Relaxed structures from a DFT study of these cases:
- a 2-atom Ir cluster on monolayer WSe2
- a single Ir adatom on monolayer WSe2
- a 3-atom Ir cluster on monolayer WSe2
- a 4-atom Ir cluster on monolayer WSe2
- a 5-atom Ir cluster on monolayer WSe2
- a 6-atom Ir cluster on monolayer WSe2

They can include metastable forms and reference structures, such as a clean host or a free molecule. Learned potentials proposed many of the starting structures, and made any amorphous part.

A slab (Ir3Se32W16, net moment 3 μB), relaxed in rev-vdW-DF2:
51
Lattice="13.2181 0 0 6.609 11.4472 0 0 0 21.8338" pbc="T T F"
Se 1.645 0.944 1.99
Se 11.574 0.944 1.99
Se 4.958 0.973 2
Se 8.259 0.972 1.999
Se 3.306 3.793 1.973
Se 9.913 3.793 1.972
Se 13.218 3.795 1.974
Se 4.981 6.655 2.018
Se 8.236 6.656 2.018
Se 11.566 6.679 1.951
Se 14.87 6.679 1.951
Se 6.609 9.547 1.991
Se 9.918 9.548 1.963
Se 16.518 9.548 1.963
Se 13.218 9.556 1.977
Se 6.609 3.848 2.055
W 9.944 5.694 3.643
W 13.218 5.721 3.632
W 16.492 5.694 3.643
W 8.273 8.597 3.648
W 11.563 8.586 3.646
W 14.873 8.586 3.646
W 18.163 8.597 3.647
W 0 0.001 3.689
W 6.609 0.008 3.673
W 1.654 2.854 3.667
W 4.927 2.877 3.694
W 8.291 2.877 3.694
W 11.564 2.853 3.667
W 6.609 5.74 3.746
W 9.911 11.444 3.665
W 16.525 11.444 3.665
Se 13.218 3.821 5.332
Se 11.591 6.674 5.322
Se 14.845 6.674 5.322
Se 9.924 9.542 5.341
Se 13.218 9.531 5.332
Se 16.512 9.542 5.341
Se 4.947 0.945 5.355
Se 8.271 0.945 5.355
Se 1.656 0.952 5.358
Se 11.562 0.952 5.358
Se 3.279 3.824 5.367
Se 6.61 3.757 5.42
Se 9.939 3.824 5.366
Se 4.783 6.749 5.399
Se 8.435 6.748 5.399
Se 6.609 9.485 5.364
Ir 6.608 5.849 6.697
Ir 6.594 8.269 7.571
Ir 6.621 6.426 9.02

A slab (Ir4Se32W16, net moment 2 μB), relaxed in r2SCAN+rVV10:
52
Lattice="13.1976 0 0 6.5988 11.4295 0 0 0 21.8" pbc="T T F"
Se 8.261 0.947 2.001
Se 1.618 0.974 1.979
Se 4.951 0.952 2.035
Se 11.536 0.956 2.009
Se 3.304 3.807 2.042
Se 6.601 3.809 2.034
Se 9.919 3.807 1.993
Se 13.209 3.805 2.024
Se 4.915 6.685 1.978
Se 8.27 6.676 1.952
Se 11.567 6.657 2.006
Se 14.858 6.661 2.024
Se 6.586 9.533 1.985
Se 9.901 9.502 1.952
Se 13.212 9.508 1.992
Se 16.489 9.533 2.009
W 6.599 5.797 3.611
W 8.254 8.568 3.629
W 9.828 11.386 3.613
W 9.891 0.003 3.68
W 13.188 0.004 3.66
W 1.654 2.845 3.69
W 8.293 2.837 3.664
W 4.931 2.867 3.708
W 11.548 2.858 3.678
W 3.313 5.715 3.689
W 9.894 5.714 3.653
W 13.209 5.708 3.683
W 11.546 8.575 3.653
W 14.847 8.571 3.678
W 18.139 8.578 3.659
W 13.239 11.397 3.664
Se 4.893 0.849 5.235
Se 6.658 3.912 5.235
Se 1.639 0.928 5.334
Se 11.546 0.947 5.341
Se 9.908 3.821 5.338
Se 13.2 3.805 5.349
Se 4.964 6.689 5.333
Se 8.249 6.687 5.305
Se 11.542 6.671 5.321
Se 14.854 6.669 5.35
Se 6.604 9.522 5.309
Se 9.881 9.514 5.306
Se 13.193 9.509 5.338
Se 16.501 9.527 5.342
Se 8.209 0.975 5.415
Se 3.306 3.807 5.429
Ir 4.864 1.005 7.52
Ir 7.187 1.548 7.537
Ir 6.52 3.836 7.521
Ir 4.218 3.279 7.62

A slab (Ir4Se32W16, net moment 2 μB), relaxed in r2SCAN+rVV10:
52
Lattice="13.1976 0 0 6.5988 11.4295 0 0 0 21.8" pbc="T T F"
Se 1.66 0.925 1.966
Se 11.547 0.934 1.953
Se 4.939 0.968 2.012
Se 8.229 0.964 1.99
Se 3.311 3.817 2.002
Se 6.582 3.811 2.012
Se 9.866 3.832 1.979
Se 13.19 3.828 2.019
Se 4.968 6.668 1.983
Se 8.266 6.661 2.023
Se 14.829 6.671 2.01
Se 6.615 9.51 1.998
Se 9.915 9.511 2.021
Se 13.172 9.541 1.99
Se 16.503 9.524 1.967
Se 11.568 6.66 2.058
W 0.002 0.002 3.642
W 9.896 0 3.63
W 1.666 2.819 3.627
W 11.488 2.824 3.617
W 3.313 5.729 3.646
W 14.836 8.618 3.635
W 6.587 0.007 3.667
W 4.938 2.862 3.692
W 8.24 2.865 3.665
W 6.598 5.714 3.671
W 9.901 5.686 3.695
W 13.223 5.721 3.703
W 4.948 8.568 3.65
W 8.258 8.567 3.679
W 11.577 8.586 3.695
W 9.893 11.428 3.667
Se 11.535 0.941 5.302
Se 1.643 0.95 5.324
Se 4.94 0.955 5.343
Se 8.253 0.952 5.313
Se 13.164 3.621 5.28
Se 6.595 3.811 5.343
Se 9.897 3.78 5.341
Se 4.957 6.671 5.326
Se 8.245 6.663 5.343
Se 6.593 9.532 5.317
Se 9.901 9.534 5.343
Se 13.217 9.547 5.345
Se 16.503 9.549 5.303
Se 3.234 3.842 5.362
Se 11.537 6.674 5.395
Se 14.986 6.79 5.364
Ir 13.399 5.603 6.658
Ir 15.435 4.374 7.528
Ir 13.281 3.148 7.663
Ir 13.66 5.069 9.07

A slab (Ir4Se32W16, net moment 2 μB), relaxed in r2SCAN+rVV10:
52
Lattice="13.1976 0 0 6.5988 11.4295 0 0 0 21.8" pbc="T T F"
Se 1.633 0.939 2.03
Se 4.958 0.948 1.989
Se 8.286 0.927 2.036
Se 3.302 3.809 1.989
Se 6.608 3.804 1.991
Se 9.887 3.813 1.961
Se 13.204 3.806 1.954
Se 4.952 6.693 1.988
Se 8.24 6.681 1.971
Se 11.543 6.67 1.963
Se 14.85 6.67 1.965
Se 9.896 9.523 1.968
Se 13.19 9.529 1.964
Se 16.497 9.549 2.045
Se 6.591 9.561 2.045
Se 11.544 0.916 2.091
W 11.543 2.925 3.634
W 6.601 5.722 3.643
W 9.892 5.721 3.63
W 13.194 5.71 3.623
W 16.497 5.726 3.642
W 11.545 8.572 3.638
W 14.797 8.564 3.639
W 9.914 11.392 3.648
W 4.952 2.854 3.653
W 8.269 2.865 3.657
W 14.827 2.881 3.654
W 4.953 8.574 3.686
W 8.271 8.575 3.654
W 6.631 11.42 3.742
W 13.199 11.4 3.653
W 16.465 11.407 3.746
Se 4.957 0.942 5.308
Se 3.306 3.83 5.306
Se 6.602 3.824 5.308
Se 9.896 3.845 5.32
Se 13.194 3.842 5.318
Se 4.955 6.64 5.321
Se 8.263 6.659 5.308
Se 11.547 6.665 5.29
Se 14.824 6.652 5.296
Se 9.913 9.509 5.327
Se 13.178 9.509 5.326
Se 1.772 1.009 5.358
Se 8.137 1.007 5.43
Se 11.562 1.094 5.361
Se 16.446 9.348 5.41
Se 6.634 9.407 5.425
Ir 16.576 11.35 6.642
Ir 0.047 0.059 6.741
Ir 18.043 10.768 8.404
Ir 13.197 0.688 9.059

A slab (Ir4Se32W16, net moment 4 μB), relaxed in r2SCAN+rVV10:
52
Lattice="13.1976 0 0 6.5988 11.4295 0 0 0 21.8" pbc="T T F"
Se 1.646 0.95 1.996
Se 4.953 0.95 1.996
Se 8.249 0.953 2.006
Se 11.547 0.953 2.005
Se 3.299 3.804 1.99
Se 6.594 3.791 1.98
Se 13.202 3.792 1.98
Se 4.941 6.674 1.979
Se 8.245 6.665 2.023
Se 11.551 6.665 2.023
Se 14.855 6.674 1.979
Se 6.59 9.535 1.99
Se 9.898 9.534 2.004
Se 13.206 9.535 1.99
Se 16.497 9.534 2.006
Se 9.898 3.817 2.051
W 6.56 5.685 3.641
W 13.236 5.685 3.642
W 16.497 5.718 3.649
W 3.3 0.014 3.662
W 9.898 0.008 3.676
W 8.217 2.847 3.676
W 11.58 2.847 3.675
W 1.65 2.854 3.659
W 4.949 2.854 3.659
W 9.898 5.729 3.7
W 4.953 8.572 3.661
W 8.234 8.599 3.659
W 11.563 8.599 3.658
W 14.844 8.572 3.661
W 13.2 11.428 3.669
W 19.794 11.428 3.669
Se 8.242 0.948 5.344
Se 11.554 0.948 5.343
Se 1.652 0.956 5.332
Se 4.947 0.956 5.333
Se 3.299 3.811 5.318
Se 6.575 3.807 5.34
Se 9.899 3.78 5.339
Se 13.221 3.807 5.34
Se 4.938 6.662 5.321
Se 8.168 6.682 5.303
Se 11.627 6.682 5.302
Se 14.858 6.662 5.321
Se 6.591 9.529 5.338
Se 9.898 9.52 5.348
Se 13.205 9.529 5.338
Se 16.497 9.52 5.327
Ir 9.899 4.355 7.57
Ir 8.683 6.498 7.598
Ir 11.108 6.5 7.594
Ir 9.894 8.688 7.57

A slab (Ir4Se32W16), relaxed in r2SCAN+rVV10:
52
Lattice="13.1976 0 0 6.5988 11.4295 0 0 0 21.8" pbc="T T F"
Se 1.65 0.952 2.016
Se 4.941 0.959 2.001
Se 8.25 0.962 1.989
Se 11.557 0.959 2.001
Se 3.301 3.8 2.001
Se 6.598 3.809 2.007
Se 9.9 3.809 2.007
Se 13.197 3.8 2.002
Se 4.958 6.663 1.989
Se 8.248 6.669 2.007
Se 11.54 6.662 1.989
Se 14.847 6.651 2.002
Se 6.609 9.53 2.001
Se 9.889 9.529 2.002
Se 13.184 9.532 2.002
Se 16.512 9.533 2.001
W 14.848 8.572 3.64
W 6.598 0.021 3.657
W 9.898 0.021 3.657
W 4.945 2.855 3.671
W 8.248 2.854 3.667
W 11.55 2.855 3.672
W 14.847 2.861 3.673
W 3.318 5.703 3.657
W 6.595 5.716 3.667
W 9.9 5.716 3.667
W 13.177 5.704 3.659
W 4.967 8.561 3.658
W 8.248 8.575 3.672
W 11.528 8.56 3.658
W 9.901 11.427 3.674
W 19.792 11.427 3.674
Se 1.65 0.953 5.335
Se 4.954 0.952 5.337
Se 8.249 0.952 5.334
Se 11.544 0.952 5.338
Se 3.301 3.814 5.337
Se 6.6 3.81 5.332
Se 9.897 3.811 5.331
Se 13.196 3.813 5.337
Se 4.949 6.668 5.334
Se 8.249 6.666 5.331
Se 11.548 6.667 5.335
Se 14.848 6.661 5.302
Se 6.597 9.521 5.338
Se 9.901 9.521 5.337
Se 13.192 9.528 5.302
Se 16.503 9.528 5.303
Ir 14.848 7.154 7.632
Ir 13.62 9.28 7.633
Ir 16.076 9.281 7.633
Ir 14.848 8.571 9.645

A slab (Ir4Se32W16), relaxed in r2SCAN+rVV10:
52
Lattice="13.1976 0 0 6.5988 11.4295 0 0 0 21.8" pbc="T T F"
Se 1.615 0.953 1.94
Se 4.96 0.929 1.99
Se 8.248 0.924 2.005
Se 11.536 0.949 1.975
Se 3.268 3.847 1.968
Se 6.636 3.834 1.968
Se 9.914 3.824 1.974
Se 13.184 3.84 1.992
Se 4.941 6.656 2.024
Se 8.247 6.663 2
Se 11.563 6.69 2.026
Se 6.587 9.499 1.998
Se 9.902 9.48 1.969
Se 16.493 9.491 2.017
Se 14.858 6.692 2.051
Se 13.214 9.531 2.056
W 14.833 2.848 3.627
W 4.948 2.905 3.577
W 8.273 2.857 3.633
W 11.546 2.859 3.649
W 9.828 11.392 3.601
W 19.787 11.427 3.636
W 6.619 0.008 3.686
W 3.304 5.705 3.702
W 6.608 5.712 3.677
W 9.9 5.718 3.663
W 13.202 5.723 3.691
W 4.95 8.557 3.688
W 8.254 8.566 3.663
W 11.531 8.598 3.697
W 14.87 8.596 3.725
W 16.519 11.401 3.656
Se 4.778 1.024 5.202
Se 1.637 0.952 5.3
Se 11.564 0.951 5.313
Se 3.292 3.728 5.331
Se 6.616 3.756 5.33
Se 9.904 3.815 5.317
Se 13.199 3.793 5.32
Se 8.254 6.665 5.338
Se 11.537 6.669 5.344
Se 6.607 9.53 5.323
Se 9.871 9.545 5.338
Se 8.393 1.021 5.397
Se 4.965 6.651 5.359
Se 14.854 6.661 5.367
Se 13.179 9.524 5.428
Se 16.528 9.534 5.372
Ir 6.464 0.286 6.631
Ir 4.036 2.116 7.201
Ir 6.384 2.679 7.485
Ir 5.397 0.822 8.792

A slab (Ir4Se32W16, net moment 4 μB), relaxed in PBEsol:
52
Lattice="13.0828 0 0 6.5414 11.33 0 0 0 21.6103" pbc="T T F"
Se 3.271 3.772 1.947
Se 6.538 3.76 1.938
Se 13.086 3.76 1.938
Se 4.9 6.616 1.939
Se 14.724 6.616 1.939
Se 1.631 0.942 1.952
Se 4.91 0.942 1.952
Se 8.177 0.945 1.963
Se 11.447 0.944 1.963
Se 9.812 3.788 2.014
Se 8.178 6.605 1.989
Se 11.446 6.605 1.989
Se 9.812 9.449 1.968
Se 16.354 9.45 1.965
Se 6.536 9.45 1.95
Se 13.088 9.45 1.95
W 3.271 0.018 3.627
W 9.812 0.008 3.641
W 1.636 2.83 3.623
W 4.906 2.83 3.623
W 8.145 2.822 3.642
W 11.48 2.822 3.642
W 6.505 5.635 3.611
W 13.12 5.635 3.611
W 16.353 5.668 3.614
W 4.911 8.497 3.629
W 8.161 8.521 3.633
W 11.463 8.521 3.632
W 14.713 8.497 3.629
W 6.54 11.329 3.635
W 13.084 11.329 3.634
W 9.812 5.679 3.679
Se 8.17 0.938 5.317
Se 11.454 0.938 5.317
Se 1.637 0.95 5.305
Se 4.904 0.95 5.305
Se 9.812 3.738 5.317
Se 3.271 3.778 5.291
Se 6.517 3.773 5.316
Se 13.107 3.773 5.316
Se 4.894 6.604 5.296
Se 8.094 6.624 5.29
Se 11.53 6.624 5.289
Se 14.73 6.604 5.297
Se 6.532 9.448 5.315
Se 9.812 9.446 5.323
Se 13.092 9.448 5.315
Se 16.354 9.438 5.301
Ir 9.813 4.318 7.548
Ir 9.811 8.627 7.524
Ir 8.604 6.455 7.588
Ir 11.02 6.456 7.588

A slab (Ir4Se32W16, net moment 4 μB), relaxed in rev-vdW-DF2:
52
Lattice="13.2181 0 0 6.609 11.4472 0 0 0 21.8338" pbc="T T F"
Se 1.648 0.952 1.982
Se 4.961 0.952 1.982
Se 8.262 0.954 1.993
Se 11.566 0.954 1.993
Se 3.305 3.811 1.978
Se 6.604 3.798 1.967
Se 9.914 3.825 2.044
Se 13.223 3.798 1.967
Se 4.949 6.684 1.968
Se 8.26 6.674 2.017
Se 11.567 6.674 2.017
Se 14.878 6.684 1.968
Se 6.602 9.549 1.979
Se 9.914 9.548 1.997
Se 13.225 9.549 1.979
Se 16.523 9.548 1.996
W 6.57 5.693 3.648
W 13.257 5.693 3.648
W -0.001 -0.001 3.673
W 3.305 0.019 3.664
W 6.61 -0.001 3.673
W 9.914 0.009 3.68
W 1.653 2.859 3.663
W 4.956 2.859 3.663
W 8.227 2.851 3.68
W 11.6 2.851 3.679
W 9.913 5.739 3.714
W 16.522 5.727 3.654
W 4.961 8.585 3.667
W 8.245 8.611 3.668
W 11.582 8.611 3.668
W 14.866 8.585 3.667
Se 3.304 3.817 5.339
Se 4.945 6.672 5.344
Se 8.179 6.692 5.331
Se 11.648 6.692 5.331
Se 14.882 6.672 5.344
Se 16.523 9.535 5.348
Se 8.254 0.948 5.364
Se 11.573 0.949 5.364
Se 1.655 0.959 5.353
Se 4.954 0.959 5.353
Se 6.584 3.812 5.362
Se 9.914 3.78 5.36
Se 13.243 3.812 5.362
Se 6.6 9.545 5.361
Se 9.914 9.541 5.368
Se 13.227 9.545 5.361
Ir 9.915 4.375 7.617
Ir 9.912 8.72 7.605
Ir 8.695 6.53 7.663
Ir 11.132 6.531 7.662

A slab (Ir4Se32W16), relaxed in PBEsol:
52
Lattice="13.0828 0 0 6.5414 11.33 0 0 0 21.6103" pbc="T T F"
Se 8.177 0.953 1.947
Se 4.914 6.605 1.947
Se 11.44 6.605 1.947
Se 1.635 0.944 1.973
Se 4.898 0.95 1.959
Se 11.456 0.949 1.959
Se 3.271 3.767 1.959
Se 6.54 3.776 1.965
Se 9.814 3.776 1.965
Se 13.082 3.767 1.959
Se 8.177 6.611 1.965
Se 14.718 6.594 1.965
Se 6.55 9.446 1.959
Se 9.803 9.446 1.959
Se 13.07 9.449 1.965
Se 16.366 9.449 1.965
W 6.542 0.022 3.626
W 9.811 0.022 3.626
W 4.903 2.831 3.639
W 8.177 2.829 3.634
W 11.45 2.831 3.639
W 14.718 2.837 3.641
W 3.291 5.654 3.626
W 6.538 5.667 3.634
W 9.815 5.667 3.634
W 13.063 5.655 3.627
W 4.925 8.486 3.627
W 8.177 8.501 3.639
W 11.429 8.485 3.627
W 14.718 8.498 3.615
W 9.816 11.328 3.641
W 19.62 11.328 3.641
Se 1.636 0.944 5.311
Se 4.91 0.945 5.313
Se 8.177 0.944 5.313
Se 11.444 0.945 5.313
Se 3.273 3.78 5.313
Se 6.543 3.778 5.307
Se 9.81 3.778 5.307
Se 13.081 3.779 5.313
Se 4.906 6.609 5.313
Se 8.177 6.607 5.307
Se 11.447 6.609 5.313
Se 14.719 6.6 5.284
Se 6.54 9.438 5.313
Se 9.813 9.438 5.313
Se 13.075 9.447 5.284
Se 16.361 9.446 5.284
Ir 14.718 7.083 7.604
Ir 13.493 9.204 7.604
Ir 15.943 9.204 7.604
Ir 14.718 8.497 9.615

A slab (Ir4Se32W16), relaxed in rev-vdW-DF2:
52
Lattice="13.2181 0 0 6.609 11.4472 0 0 0 21.8338" pbc="T T F"
Se 1.652 0.953 2.004
Se 4.948 0.959 1.989
Se 8.261 0.964 1.976
Se 11.575 0.959 1.989
Se 3.305 3.805 1.988
Se 6.608 3.815 1.995
Se 9.915 3.815 1.995
Se 13.217 3.806 1.989
Se 4.966 6.673 1.976
Se 8.261 6.679 1.995
Se 11.558 6.672 1.976
Se 14.87 6.662 1.994
Se 6.618 9.544 1.989
Se 9.905 9.544 1.989
Se 13.205 9.546 1.993
Se 16.536 9.547 1.993
W 6.61 0.024 3.663
W 9.913 0.024 3.663
W 4.954 2.86 3.677
W 8.261 2.859 3.672
W 11.569 2.86 3.677
W 14.87 2.866 3.679
W 3.326 5.712 3.663
W 6.606 5.725 3.673
W 9.916 5.725 3.672
W 13.197 5.713 3.664
W 4.977 8.573 3.664
W 8.261 8.589 3.676
W 11.546 8.573 3.664
W 14.871 8.585 3.65
W 9.918 11.445 3.68
W 19.823 11.445 3.68
Se 14.871 6.668 5.326
Se 13.211 9.544 5.326
Se 16.53 9.544 5.326
Se 1.652 0.954 5.358
Se 4.961 0.954 5.36
Se 8.261 0.954 5.358
Se 11.561 0.954 5.36
Se 3.307 3.819 5.36
Se 6.61 3.816 5.354
Se 9.912 3.817 5.354
Se 13.216 3.818 5.36
Se 4.957 6.677 5.358
Se 8.262 6.676 5.354
Se 11.564 6.677 5.359
Se 6.608 9.535 5.36
Se 9.915 9.535 5.36
Ir 14.87 7.158 7.676
Ir 13.635 9.299 7.676
Ir 16.106 9.299 7.676
Ir 14.87 8.585 9.704

A slab (Ir5Se32W16, net moment 3 μB), relaxed in r2SCAN+rVV10:
53
Lattice="13.1976 0 0 6.5988 11.4295 0 0 0 21.8" pbc="T T F"
Se 6.604 9.522 1.935
Se 1.674 0.972 2.016
Se 4.951 0.965 2.022
Se 8.231 0.963 2.002
Se 11.526 0.969 1.983
Se 3.302 3.813 2.028
Se 6.593 3.804 2.024
Se 9.897 3.809 2.009
Se 13.203 3.812 2.011
Se 4.945 6.647 2.026
Se 8.253 6.644 1.981
Se 11.555 6.66 2.007
Se 14.846 6.661 2.01
Se 9.922 9.536 1.976
Se 13.203 9.53 2.004
Se 16.478 9.528 1.971
W 8.262 8.564 3.609
W 18.14 8.598 3.623
W 16.481 11.422 3.649
W 19.785 11.422 3.606
W 6.598 0.001 3.677
W 4.946 2.861 3.7
W 8.249 2.856 3.68
W 11.548 2.864 3.666
W 14.845 2.878 3.689
W 6.622 5.709 3.679
W 9.896 5.716 3.667
W 13.199 5.713 3.678
W 16.474 5.712 3.69
W 11.552 8.572 3.658
W 14.851 8.569 3.666
W 9.91 11.413 3.676
Se 6.611 9.523 5.237
Se 1.626 0.919 5.329
Se 8.255 0.946 5.335
Se 11.543 0.902 5.319
Se 9.902 3.813 5.34
Se 4.953 6.711 5.312
Se 8.26 6.699 5.332
Se 11.545 6.672 5.33
Se 9.887 9.498 5.32
Se 13.199 9.519 5.332
Se 16.512 9.528 5.324
Se 4.949 0.942 5.351
Se 3.296 3.813 5.367
Se 6.608 3.814 5.354
Se 13.186 3.812 5.35
Se 14.838 6.681 5.352
Ir 18.652 11.116 7.519
Ir 1.189 0.202 7.566
Ir 4.728 7.024 7.626
Ir 5.917 8.915 8.097
Ir 8.164 9.454 8.288

A slab (Ir5Se32W16, net moment 5 μB), relaxed in r2SCAN+rVV10:
53
Lattice="13.1976 0 0 6.5988 11.4295 0 0 0 21.8" pbc="T T F"
Se 1.642 0.941 2.007
Se 4.938 0.948 1.993
Se 8.248 0.929 1.972
Se 11.556 0.933 2.009
Se 3.299 3.812 1.993
Se 6.573 3.817 1.969
Se 9.899 3.807 2.01
Se 13.216 3.803 1.997
Se 4.952 6.676 2.012
Se 8.242 6.675 2.037
Se 11.549 6.682 2.001
Se 14.871 6.679 1.981
Se 6.604 9.527 2.024
Se 9.884 9.533 1.997
Se 13.205 9.525 1.984
Se 16.51 9.522 2.012
W 8.188 2.827 3.621
W 13.226 5.726 3.634
W 13.197 11.425 3.649
W 3.297 -0.001 3.67
W 9.892 0.004 3.671
W 1.671 2.846 3.665
W 11.577 2.832 3.655
W 4.944 2.858 3.655
W 3.301 5.716 3.666
W 6.581 5.692 3.675
W 9.906 5.731 3.669
W 4.957 8.573 3.688
W 8.257 8.593 3.691
W 11.546 8.608 3.652
W 14.849 8.572 3.663
W 6.598 11.427 3.688
Se 9.848 3.76 5.229
Se 1.659 0.955 5.349
Se 4.952 0.953 5.322
Se 8.229 0.952 5.326
Se 3.307 3.807 5.332
Se 6.584 3.787 5.332
Se 13.221 3.833 5.325
Se 4.943 6.66 5.344
Se 11.598 6.698 5.302
Se 14.851 6.669 5.326
Se 13.2 9.535 5.326
Se 16.49 9.528 5.34
Se 11.519 0.963 5.38
Se 8.232 6.663 5.353
Se 6.6 9.527 5.36
Se 9.913 9.54 5.351
Ir 12.418 3.889 7.531
Ir 11.077 1.846 7.568
Ir 9.946 4.104 7.579
Ir 11.22 6.227 7.557
Ir 8.758 6.258 7.58

A slab (Ir5Se32W16, net moment 5 μB), relaxed in r2SCAN+rVV10:
53
Lattice="13.1976 0 0 6.5988 11.4295 0 0 0 21.8" pbc="T T F"
Se 1.64 0.973 2.032
Se 4.943 0.975 1.975
Se 8.27 0.968 1.983
Se 11.547 0.97 2.012
Se 3.299 3.804 2.014
Se 6.593 3.8 2.003
Se 9.91 3.816 2.023
Se 13.199 3.818 2.033
Se 8.254 6.632 1.979
Se 11.548 6.646 2.009
Se 14.846 6.642 1.999
Se 4.942 6.655 1.992
Se 6.576 9.534 1.96
Se 9.896 9.525 1.986
Se 13.217 9.52 2.004
Se 16.508 9.534 1.978
W 6.598 0.036 3.623
W 8.196 8.546 3.609
W 11.558 8.545 3.645
W 14.894 8.548 3.647
W 4.948 8.572 3.645
W 3.316 0.021 3.652
W 4.949 2.854 3.679
W 8.25 2.859 3.67
W 11.552 2.863 3.696
W 14.853 2.883 3.696
W 3.301 5.711 3.673
W 6.597 5.708 3.657
W 9.899 5.723 3.691
W 13.197 5.729 3.689
W 16.5 11.428 3.665
W 19.778 11.41 3.669
Se 9.835 9.485 5.224
Se 1.638 0.95 5.344
Se 4.973 0.917 5.349
Se 8.243 0.95 5.322
Se 11.544 0.943 5.345
Se 6.602 3.813 5.338
Se 4.953 6.672 5.324
Se 8.226 6.678 5.328
Se 14.862 6.673 5.348
Se 6.591 9.502 5.321
Se 13.25 9.545 5.273
Se 16.512 9.518 5.325
Se 3.314 3.821 5.359
Se 9.889 3.812 5.352
Se 13.195 3.827 5.363
Se 11.519 6.706 5.403
Ir 12.738 9.567 7.496
Ir 4.53 0.005 7.585
Ir 2.132 0.532 7.588
Ir 11.016 7.883 7.611
Ir 9.432 9.635 7.67

A slab (Ir5Se32W16, net moment 3 μB), relaxed in r2SCAN+rVV10:
53
Lattice="13.1976 0 0 6.5988 11.4295 0 0 0 21.8" pbc="T T F"
Se 3.327 3.822 1.941
Se 4.952 6.637 1.941
Se 8.266 0.947 2.044
Se 1.659 0.963 1.989
Se 4.985 0.952 1.985
Se 11.54 0.957 2.04
Se 6.628 3.793 2.005
Se 9.912 3.798 2.044
Se 13.151 3.835 1.984
Se 8.267 6.636 1.985
Se 11.531 6.689 2.035
Se 14.822 6.682 1.994
Se 6.594 9.512 1.989
Se 9.915 9.515 2.01
Se 13.171 9.528 2.034
Se 16.452 9.553 1.984
W 3.337 0.007 3.639
W 4.95 2.858 3.647
W 14.854 2.934 3.594
W 3.304 5.712 3.623
W 6.598 5.714 3.647
W 8.262 8.536 3.64
W 18.084 8.528 3.594
W 0 0 3.657
W 6.6 0.005 3.693
W 8.26 2.851 3.7
W 11.568 2.852 3.712
W 9.895 5.711 3.693
W 13.185 5.721 3.673
W 11.529 8.583 3.722
W 14.835 8.58 3.673
W 16.512 11.415 3.712
Se 1.707 1.058 5.216
Se 6.537 9.422 5.216
Se 4.943 0.968 5.336
Se 3.298 3.828 5.297
Se 6.585 3.818 5.327
Se 13.232 3.822 5.337
Se 4.933 6.659 5.297
Se 8.232 6.665 5.336
Se 14.858 6.661 5.316
Se 16.504 9.489 5.337
Se 8.255 0.946 5.368
Se 11.616 0.913 5.413
Se 9.907 3.807 5.368
Se 11.545 6.664 5.365
Se 13.199 9.528 5.365
Se 9.824 9.568 5.385
Ir 1.658 0.946 7.536
Ir 6.609 9.521 7.536
Ir 12.515 0.394 7.65
Ir 8.95 10.072 7.636
Ir 7.441 10.943 9.469

A slab (Ir5Se32W16, net moment 3 μB), relaxed in PBEsol:
53
Lattice="13.0828 0 0 6.5414 11.33 0 0 0 21.6103" pbc="T T F"
Se 4.888 0.933 1.948
Se 8.174 0.907 1.916
Se 3.267 3.78 1.942
Se 6.507 3.793 1.913
Se 13.103 3.769 1.945
Se 14.747 6.626 1.93
Se 13.083 9.436 1.945
Se 1.625 0.923 1.971
Se 11.46 0.924 1.991
Se 9.814 3.782 1.972
Se 4.915 6.626 1.974
Se 8.169 6.628 1.995
Se 11.449 6.63 1.951
Se 6.553 9.448 2.007
Se 9.79 9.441 1.974
Se 16.371 9.441 1.975
W 9.792 0.004 3.642
W 1.656 2.817 3.625
W 4.901 2.833 3.611
W 8.098 2.79 3.564
W 11.488 2.82 3.623
W 6.533 5.643 3.641
W 3.272 5.667 3.625
W 9.822 5.706 3.634
W 13.114 5.682 3.589
W 11.445 8.522 3.63
W 14.72 8.497 3.627
W 9.809 11.328 3.645
W 13.081 11.325 3.611
W 0.009 0.004 3.682
W 4.913 8.502 3.667
W 8.183 8.504 3.683
Se 9.748 3.735 5.149
Se 4.913 0.949 5.294
Se 8.147 0.949 5.297
Se 1.656 0.956 5.337
Se 6.529 3.748 5.298
Se 3.281 3.774 5.297
Se 13.123 3.819 5.288
Se 4.9 6.595 5.318
Se 11.511 6.626 5.303
Se 14.721 6.609 5.295
Se 16.338 9.445 5.318
Se 9.831 9.455 5.338
Se 13.086 9.453 5.299
Se 11.416 0.949 5.37
Se 8.156 6.58 5.369
Se 6.54 9.443 5.355
Ir 9.914 3.854 7.447
Ir 11.221 1.747 7.548
Ir 12.425 3.886 7.518
Ir 11.145 6.025 7.532
Ir 8.693 6 7.559

A slab (Ir5Se32W16, net moment 5 μB), relaxed in rev-vdW-DF2:
53
Lattice="13.2181 0 0 6.609 11.4472 0 0 0 21.8338" pbc="T T F"
Se 1.644 0.941 1.992
Se 4.947 0.949 1.978
Se 8.263 0.931 1.962
Se 11.572 0.937 1.995
Se 3.304 3.819 1.977
Se 6.586 3.823 1.955
Se 9.918 3.817 2.007
Se 13.234 3.809 1.985
Se 4.959 6.687 1.999
Se 8.256 6.685 2.027
Se 11.566 6.691 1.994
Se 14.891 6.688 1.97
Se 6.615 9.542 2.014
Se 9.899 9.544 1.986
Se 13.224 9.538 1.974
Se 16.535 9.538 2.002
W 8.2 2.832 3.627
W 13.245 5.733 3.642
W 9.909 0.005 3.678
W 13.216 0 3.691
W 1.674 2.849 3.665
W 11.6 2.834 3.665
W 4.952 2.862 3.657
W 3.305 5.723 3.669
W 6.59 5.699 3.678
W 9.923 5.746 3.683
W 4.965 8.587 3.693
W 8.27 8.605 3.697
W 11.563 8.619 3.66
W 14.87 8.585 3.669
W 9.912 11.446 3.672
W 13.217 11.443 3.654
Se 4.959 0.955 5.341
Se 8.241 0.953 5.348
Se 9.867 3.769 5.25
Se 11.619 6.708 5.337
Se 14.875 6.679 5.348
Se 13.22 9.55 5.348
Se 1.664 0.957 5.366
Se 11.538 0.961 5.409
Se 3.312 3.811 5.35
Se 6.592 3.792 5.354
Se 13.248 3.836 5.352
Se 4.949 6.669 5.364
Se 8.234 6.673 5.379
Se 6.609 9.546 5.382
Se 16.515 9.542 5.361
Se 9.928 9.557 5.373
Ir 11.105 1.843 7.638
Ir 12.461 3.881 7.586
Ir 9.967 4.078 7.646
Ir 8.762 6.229 7.634
Ir 11.221 6.231 7.617
